Relaxed surfaces of Zr2Sc2Si2GeSe (Cmcm)

Miller indices refer to the conventional cell with roughly a = 3.8 Å, b = 41.2 Å, c = 3.8 Å. A slab's termination, or an adsorbate's site, needn't be the most stable one. Unless it was free, the lattice is the bulk crystal's, which may come from another functional.

A (010) slab (2 Ge, 4 Sc, 2 Se, 4 Si and 4 Zr atoms), relaxed in r2SCAN:
16
Lattice="3.7912 0 0 0 3.8153 0 0 0 33.144" pbc="T T F"
Se 0 2.861 7.414
Sc 1.896 0.954 8.021
Sc 0 2.861 10.191
Ge 1.896 0.954 10.703
Si 0 0.954 12.424
Zr 1.896 2.861 13.024
Zr 0 0.954 15.159
Si 1.896 2.861 15.769
Si 1.896 0.954 17.375
Zr 0 2.861 17.985
Zr 1.896 0.954 20.12
Si 0 2.861 20.72
Ge 1.896 2.861 22.441
Sc 0 0.954 22.953
Sc 1.896 2.861 25.123
Se 0 0.954 25.73

A (131) slab (8 Ge, 16 Sc, 8 Se, 16 Si and 16 Zr atoms), relaxed in r2SCAN:
64
Lattice="5.3786 0 0 -1.3702 21.0006 0 0 0 24.6131" pbc="T T F"
Ge 2.049 6.919 7.456
Sc 4.696 7.37 7.705
Si 3.327 1.724 7.826
Se 4.657 10.03 7.927
Zr 0.689 2.287 8.139
Si 0.682 17.636 8.111
Si 0.679 4.964 8.238
Sc 1.967 9.62 8.223
Se 1.984 12.554 8.337
Zr 3.359 4.408 8.504
Zr 3.305 18.172 8.477
Si 3.327 20.888 8.634
Sc -0.708 12.805 8.747
Zr 0.646 20.299 8.81
Ge -0.719 15.68 8.865
Sc 1.951 15.196 9.03
Ge 4.688 6.394 10.231
Sc 1.984 6.875 10.258
Si 0.66 1.151 10.538
Zr 3.358 1.787 10.625
Sc 4.687 9.119 10.656
Se 2.002 9.534 10.833
Si 3.329 17.04 10.87
Zr 0.626 17.634 10.924
Zr 0.661 3.882 11.006
Si 3.35 4.461 11.184
Se -0.682 11.958 11.215
Sc 2.009 12.409 11.17
Zr 3.33 19.742 11.342
Si 0.649 20.334 11.501
Sc -0.691 14.65 11.627
Ge 1.99 15.076 11.756
Ge 2.019 5.925 12.857
Sc 4.7 6.351 12.986
Si 3.359 0.666 13.112
Zr 0.678 1.259 13.271
Sc 2 8.592 13.443
Se 4.691 9.042 13.398
Si 0.658 16.539 13.429
Zr 3.347 17.118 13.607
Zr 3.383 3.367 13.689
Si 0.679 3.961 13.743
Se 2.006 11.467 13.78
Sc -0.679 11.881 13.957
Zr 0.651 19.213 13.989
Si 3.348 19.85 14.076
Sc 2.025 14.126 14.355
Ge -0.68 14.607 14.383
Sc 2.057 5.804 15.583
Ge 4.728 5.321 15.748
Zr 3.362 0.701 15.804
Sc 4.717 8.195 15.866
Si 0.682 0.113 15.979
Zr 0.704 2.828 16.136
Zr 0.65 16.593 16.109
Se 2.025 8.447 16.276
Sc 2.042 11.381 16.39
Si 3.329 16.037 16.375
Si 3.327 3.364 16.502
Zr 3.32 18.713 16.474
Se -0.649 10.971 16.686
Si 0.681 19.276 16.788
Sc -0.688 13.63 16.908
Ge 1.959 14.081 17.157

A (111) slab (8 Ge, 16 Sc, 8 Se, 16 Si and 16 Zr atoms), relaxed in r2SCAN:
64
Lattice="5.3786 0 0 1.3361 20.6533 0 0 0 24.9324" pbc="T T F"
Si 6.117 16.567 7.46
Si 3.316 19.873 7.703
Zr 3.35 17.169 7.754
Zr 6.072 19.224 7.864
Ge 2.064 5.886 8.049
Sc 4.714 6.374 8.239
Se 4.684 9.049 8.155
Se 2.016 11.6 8.295
Sc 1.992 8.678 8.498
Ge 4.693 14.759 8.486
Sc 4.702 11.896 8.68
Sc 1.984 14.289 8.698
Si 3.399 0.787 8.952
Si 0.683 4.036 9.063
Zr 0.713 1.302 9.258
Zr 3.369 3.54 9.386
Si 3.375 16.364 10.289
Zr 6.052 16.965 10.276
Zr 3.377 19.096 10.404
Si 6.056 19.723 10.474
Sc 2 6.207 10.829
Ge 4.704 5.739 10.865
Sc 4.714 8.485 10.968
Se 2.029 8.917 11.099
Sc 2.054 11.809 11.132
Se 4.74 11.368 11.229
Sc 4.736 14.087 11.333
Ge 2.036 14.529 11.413
Si 0.698 0.591 11.847
Zr 3.38 1.201 11.838
Zr 0.678 3.349 11.936
Si 3.366 3.929 12.034
Si 6.09 16.2 12.898
Zr 3.398 16.78 12.996
Zr 6.075 18.927 13.095
Si 3.379 19.537 13.086
Ge 2.041 5.599 13.519
Sc 4.719 6.041 13.6
Se 4.715 8.76 13.703
Sc 2.022 8.319 13.801
Se 2.047 11.211 13.833
Sc 4.741 11.643 13.964
Sc 2.077 13.921 14.103
Ge 4.751 14.389 14.067
Si 3.399 0.405 14.458
Zr 0.7 1.032 14.528
Si 0.702 3.764 14.644
Zr 3.403 3.163 14.657
Zr 6.086 16.588 15.546
Zr 3.364 18.827 15.675
Si 3.394 16.092 15.869
Si 6.057 19.341 15.98
Sc 2.093 5.84 16.234
Sc 4.753 8.232 16.252
Ge 4.762 5.369 16.446
Sc 2.085 11.45 16.435
Se 2.061 8.528 16.637
Sc 4.741 13.754 16.693
Se 4.771 11.079 16.777
Ge 2.013 14.242 16.883
Zr 3.383 0.904 17.069
Si 0.76 0.255 17.229
Zr 0.727 2.959 17.178
Si 3.338 3.561 17.473

A (151) slab (10 Ge, 20 Sc, 10 Se, 20 Si and 20 Zr atoms), relaxed in r2SCAN:
80
Lattice="5.3786 0 0 1.3021 21.6784 0 0 0 27.0186" pbc="T T F"
Se 4.661 13.952 7.22
Sc 1.971 14.321 7.69
Si 3.359 18.95 7.658
Si 3.321 2.287 8.037
Zr 5.978 19.423 8.088
Ge 1.96 16.953 8.175
Ge 2.048 7.414 8.275
Sc 4.626 16.427 8.259
Zr 0.686 2.798 8.403
Si 4.693 0.379 8.619
Sc 4.691 7.843 8.579
Zr 3.314 21.455 8.71
Si 0.676 5.414 8.837
Zr 3.359 4.837 9.037
Se 4.653 10.424 9.121
Sc 1.965 9.954 9.348
Se 1.982 12.814 9.854
Sc 4.672 13.304 9.943
Si 6.016 17.974 10.297
Zr 3.313 18.56 10.463
Si 0.652 1.392 10.64
Sc 1.985 15.466 10.742
Zr 3.352 2.012 10.822
Ge 4.665 15.895 10.926
Ge 4.686 6.613 10.976
Sc 1.984 7.066 11.063
Zr 6.005 20.584 11.147
Si 3.32 21.154 11.378
Zr 0.663 4.039 11.469
Si 3.353 4.588 11.711
Sc 4.688 9.259 11.742
Se 2 9.622 11.947
Se 4.699 12.015 12.486
Sc 2.013 12.419 12.595
Si 3.328 17.091 12.794
Zr 6.021 17.675 12.987
Si 3.368 0.565 13.154
Sc 4.691 14.582 13.328
Zr 0.68 1.152 13.351
Ge 2.003 5.831 13.545
Ge 2.005 15.014 13.473
Sc 4.696 6.262 13.691
Zr 3.328 19.692 13.668
Si 6.019 20.279 13.865
Zr 3.366 3.17 14.032
Si 0.68 3.753 14.224
Sc 1.995 8.425 14.423
Se 4.688 8.829 14.532
Se 2.008 11.223 15.072
Sc 4.699 11.585 15.276
Si 6.034 16.257 15.308
Zr 3.346 16.806 15.549
Si 1.99 21.369 15.64
Zr 3.382 0.261 15.872
Sc 2.025 13.779 15.955
Ge 4.701 14.232 16.043
Ge 4.722 4.949 16.093
Zr 6.035 18.833 16.197
Sc 2.023 5.378 16.276
Si 3.357 19.452 16.378
Zr 0.695 2.284 16.555
Si 3.371 2.871 16.721
Sc 4.715 7.54 17.075
Se 2.027 8.03 17.165
Sc 2.044 10.891 17.671
Se 4.734 10.421 17.897
Zr 6.028 16.007 17.982
Si 3.333 15.431 18.181
Zr 1.997 21.067 18.308
Sc 4.696 13.001 18.44
Si 4.694 20.466 18.399
Zr 3.322 18.046 18.616
Ge 1.961 13.43 18.743
Ge 2.049 3.892 18.843
Sc 4.761 4.418 18.759
Zr 3.409 1.421 18.93
Si 6.066 18.557 18.982
Sc 2.037 6.523 19.329
Si 0.649 1.894 19.36
Se 4.726 6.893 19.799

A (111) slab (8 Ge, 16 Sc, 8 Se, 16 Si and 16 Zr atoms), relaxed in r2SCAN:
64
Lattice="5.3786 0 0 1.3361 20.6533 0 0 0 25.5736" pbc="T T F"
Se 4.644 12.01 7.202
Sc 1.95 12.504 7.588
Ge 2.042 15.178 7.555
Sc 4.678 14.624 7.673
Si 0.626 1.017 8.136
Zr 3.381 1.632 8.388
Si 3.427 4.31 8.355
Zr 0.656 3.677 8.563
Si 6.04 16.766 8.856
Zr 3.348 17.201 9.239
Si 3.381 19.961 9.173
Zr 6.075 19.416 9.399
Ge 2.001 5.922 9.662
Sc 4.668 6.362 9.923
Se 4.7 9.029 9.895
Sc 4.689 12.013 10.006
Se 1.998 11.542 10.059
Sc 2.006 8.677 10.249
Sc 1.98 14.323 10.25
Ge 4.679 14.778 10.356
Si 3.365 0.774 10.907
Zr 0.688 1.399 10.924
Zr 3.363 3.52 11.093
Si 0.685 4.11 11.19
Si 3.35 16.392 11.783
Zr 6.043 16.982 11.768
Zr 3.367 19.123 11.962
Si 6.061 19.725 12.059
Ge 4.726 5.77 12.576
Sc 2.049 6.215 12.56
Sc 4.741 8.508 12.692
Se 4.7 11.383 12.718
Se 2.049 8.92 12.856
Sc 2.008 11.795 12.881
Sc 4.7 14.088 13.013
Ge 2.023 14.533 12.998
Si 0.688 0.578 13.515
Zr 3.382 1.18 13.612
Zr 0.706 3.321 13.806
Si 3.398 3.911 13.791
Si 6.064 16.193 14.384
Zr 3.386 16.784 14.481
Zr 6.061 18.904 14.65
Si 3.384 19.529 14.666
Ge 2.07 5.526 15.217
Sc 4.768 5.98 15.324
Sc 4.743 11.626 15.325
Se 4.75 8.761 15.515
Sc 2.06 8.29 15.568
Se 2.049 11.274 15.679
Sc 2.081 13.941 15.65
Ge 4.748 14.381 15.912
Zr 0.673 0.887 16.175
Zr 3.4 3.102 16.335
Si 3.368 0.342 16.401
Si 0.708 3.537 16.717
Zr 6.093 16.626 17.011
Si 3.322 15.993 17.218
Zr 3.367 18.671 17.185
Si 6.123 19.286 17.438
Sc 2.071 5.679 17.901
Ge 4.707 5.125 18.018
Sc 4.799 7.799 17.986
Se 2.105 8.293 18.371

A (171) slab (10 Ge, 20 Sc, 10 Se, 20 Si and 20 Zr atoms), relaxed in r2SCAN with the first 34 atoms held:
80
Lattice="5.3786 0 0 -1.4042 22.6571 0 0 0 28.653" pbc="T T F"
Zr 3.349 2.124 11.856
Zr 3.298 21.651 11.905
Si 0.608 22.203 12.157
Se 1.979 13.009 12.392
Ge 4.685 6.755 12.493
Sc -0.711 13.413 12.577
Zr 0.66 4.067 12.744
Sc 1.996 7.175 12.685
Si 3.349 4.611 12.992
Si 0.625 18.046 13.215
Sc 1.979 15.482 13.522
Zr 3.315 18.59 13.463
Sc 4.685 9.244 13.63
Ge -0.711 15.902 13.714
Se 1.996 9.649 13.814
Si 3.366 0.454 14.05
Zr 0.677 1.007 14.302
Zr 0.625 20.533 14.351
Si 3.315 21.086 14.603
Se -0.694 11.891 14.839
Ge 2.013 5.638 14.939
Sc 1.996 12.295 15.023
Sc 4.702 6.058 15.131
Zr 3.366 2.95 15.19
Si 0.677 3.494 15.438
Si 3.332 16.929 15.661
Zr 0.643 17.473 15.909
Sc -0.694 14.365 15.968
Sc 2.013 8.127 16.076
Ge 1.996 14.785 16.16
Se 4.702 8.531 16.261
Si -0.711 21.994 16.496
Zr 1.979 22.546 16.748
Zr 3.332 19.416 16.797
Se 1.948 15.416 7.415
Sc -0.743 15.747 7.908
Si 0.648 20.382 8.275
Sc 1.913 17.815 8.646
Ge -0.755 18.344 8.614
Zr 3.265 20.818 8.748
Si 3.316 2.718 9.132
Zr 2.009 0.134 9.541
Si 4.691 0.744 9.517
Zr 0.679 3.189 9.566
Ge 2.045 7.84 9.947
Se -0.725 14.109 9.914
Sc 1.964 14.693 10.097
Si 0.669 5.767 10.276
Sc 4.692 8.235 10.279
Zr 3.351 5.167 10.381
Si 3.306 19.165 10.812
Sc -0.731 16.641 11.044
Zr 0.602 19.725 11.028
Se 4.654 10.714 11.206
Sc 1.965 10.264 11.302
Ge 1.951 17.075 11.274
Si 0.647 1.532 11.631
Si 0.655 20.008 17.022
Ge 4.73 4.465 17.379
Se 2.026 10.826 17.447
Sc -0.663 11.276 17.351
Zr 0.7 1.814 17.625
Sc 2.033 4.899 17.609
Si 3.375 2.375 17.841
Zr 3.33 16.373 18.272
Sc 1.989 13.305 18.374
Si 0.633 15.773 18.377
Sc 4.717 6.847 18.556
Se 2.027 7.431 18.739
Ge -0.742 13.7 18.706
Zr 0.623 18.351 19.087
Si 1.99 20.796 19.136
Zr -0.707 21.406 19.112
Si 3.365 18.822 19.521
Zr 3.416 0.722 19.905
Ge 2.057 3.196 20.039
Sc 4.768 3.725 20.007
Si 0.655 1.158 20.378
Sc 2.045 5.793 20.745
Se 4.733 6.124 21.238

A (221) slab (14 Ge, 28 Sc, 14 Se, 28 Si and 28 Zr atoms), relaxed in r2SCAN:
112
Lattice="8.5204 0 0 0.8434 20.6793 0 0 0 26.646" pbc="T T F"
Se 8.605 11.291 7.527
Sc 8.576 13.979 7.609
Si 1.825 0.526 7.841
Zr 1.732 3.221 7.788
Ge 8.548 5.494 8.066
Sc 8.731 8.543 8.141
Si 6.944 16.127 8.054
Ge 2.554 14.583 8.188
Zr 6.89 18.908 8.176
Si 4.233 3.939 8.252
Se 2.703 8.843 8.606
Si 0.933 19.648 8.602
Zr 4.23 1.261 8.745
Sc 2.498 11.763 8.672
Sc 2.571 6.144 8.994
Sc 5.122 14.202 9.083
Zr 0.876 16.917 9.09
Se 5.119 11.495 9.221
Si 6.85 0.662 9.286
Zr 6.82 3.466 9.304
Ge 5.143 5.794 9.732
Si 3.473 16.436 9.675
Zr 3.411 19.195 9.706
Sc 5.052 8.678 9.828
Ge 7.66 14.673 10.003
Si 0.818 4.137 10.06
Sc 7.657 11.901 10.13
Zr 0.845 1.408 10.286
Se 7.643 9.064 10.427
Si 5.97 19.871 10.445
Sc 7.663 6.369 10.627
Zr 6.01 17.084 10.614
Sc 1.725 14.305 10.873
Zr 3.391 3.584 10.958
Se 1.677 11.594 11.135
Si 3.385 0.845 11.221
Sc 1.686 8.736 11.308
Zr 8.531 19.314 11.294
Ge 1.687 5.981 11.584
Ge 4.263 14.842 11.648
Si 8.536 16.571 11.585
Si 5.923 4.271 11.727
Sc 4.281 12.1 11.85
Zr 5.96 1.531 11.932
Si 2.535 19.981 12.147
Se 4.214 9.214 12.219
Zr 2.574 17.23 12.339
Sc 4.232 6.5 12.382
Zr 8.479 3.733 12.609
Sc 6.807 14.431 12.571
Si 8.493 0.979 12.847
Se 6.807 11.743 12.762
Sc 6.811 8.873 12.992
Zr 5.108 19.423 12.996
Ge 6.793 6.138 13.245
Si 5.119 16.701 13.202
Si 2.515 4.397 13.444
Ge 0.841 14.959 13.401
Zr 2.526 1.675 13.65
Sc 0.823 12.224 13.654
Si 7.662 20.118 13.799
Se 0.827 9.354 13.884
Zr 7.675 17.365 14.037
Sc 0.827 6.667 14.075
Zr 5.06 3.868 14.307
Sc 3.402 14.597 14.264
Se 3.42 11.883 14.427
Si 5.099 1.116 14.499
Zr 1.674 19.567 14.714
Sc 3.353 8.997 14.796
Si 1.711 16.827 14.919
Ge 3.371 6.256 14.998
Si 7.618 4.526 15.061
Ge 5.947 15.116 15.062
Sc 5.948 12.361 15.338
Zr 7.624 1.784 15.352
Si 4.249 20.252 15.425
Se 5.957 9.504 15.511
Zr 4.243 17.513 15.688
Sc 5.909 6.793 15.773
Zr 1.624 4.013 16.032
Sc 8.491 14.729 16.019
Si 1.664 1.226 16.201
Se 8.512 12.034 16.219
Zr 6.789 19.689 16.36
Sc 8.497 9.196 16.516
Ge 8.494 6.424 16.643
Si 6.816 16.961 16.586
Sc 2.582 12.42 16.818
Zr 4.223 1.903 16.94
Ge 2.491 15.304 16.914
Si 4.161 4.662 16.971
Zr 0.814 17.631 17.342
Se 2.515 9.602 17.425
Si 9.305 20.435 17.36
Zr 6.758 4.181 17.556
Sc 2.512 6.895 17.563
Sc 5.063 14.954 17.652
Zr 3.404 19.836 17.901
Si 6.701 1.449 18.044
Sc 5.136 9.334 17.974
Se 4.931 12.254 18.04
Si 3.401 17.159 18.394
Zr 0.744 2.189 18.47
Ge 5.08 6.515 18.458
Sc 7.424 12.555 18.505
Si 0.69 4.97 18.592
Ge 7.606 15.604 18.58
Si 5.809 20.572 18.805
Zr 5.902 17.876 18.858
Sc 7.578 7.119 19.037
Se 7.549 9.806 19.119
